Relaxed crystal structures

BaAu3Si (P4/nmm), relaxed in r2SCAN:
{"group": "P4/nmm", "origin": 2, "cell": {"a": 6.548, "c": 5.313}, "sites": [["Ba", "2a", 0.75, 0.25, 0], ["Au", "2c", 0.25, 0.25, 0.1552], ["Au", "4e", 0, 0, 0.5], ["Si", "2c", 0.25, 0.25, 0.6927]]}

NdCoSi (P4/nmm), no spin, relaxed in r2SCAN:
{"group": "P4/nmm", "origin": 2, "cell": {"a": 3.874, "c": 7.804}, "sites": [["Nd", "2c", 0.25, 0.25, 0.3062], ["Co", "2a", 0.75, 0.25, 0], ["Si", "2c", 0.25, 0.25, 0.8456]]}

Ni2PdSi4 (C2/m), relaxed in r2SCAN:
{"group": "C2/m", "cell": {"a": 11.161, "b": 3.673, "c": 4.716, "beta": 103.46}, "sites": [["Pd", "2a", 0, 0, 0], ["Ni", "4i", 0.2197, 0, 0.3298], ["Si", "4i", 0.4215, 0, 0.6369], ["Si", "4i", 0.1867, 0, 0.8256]]}
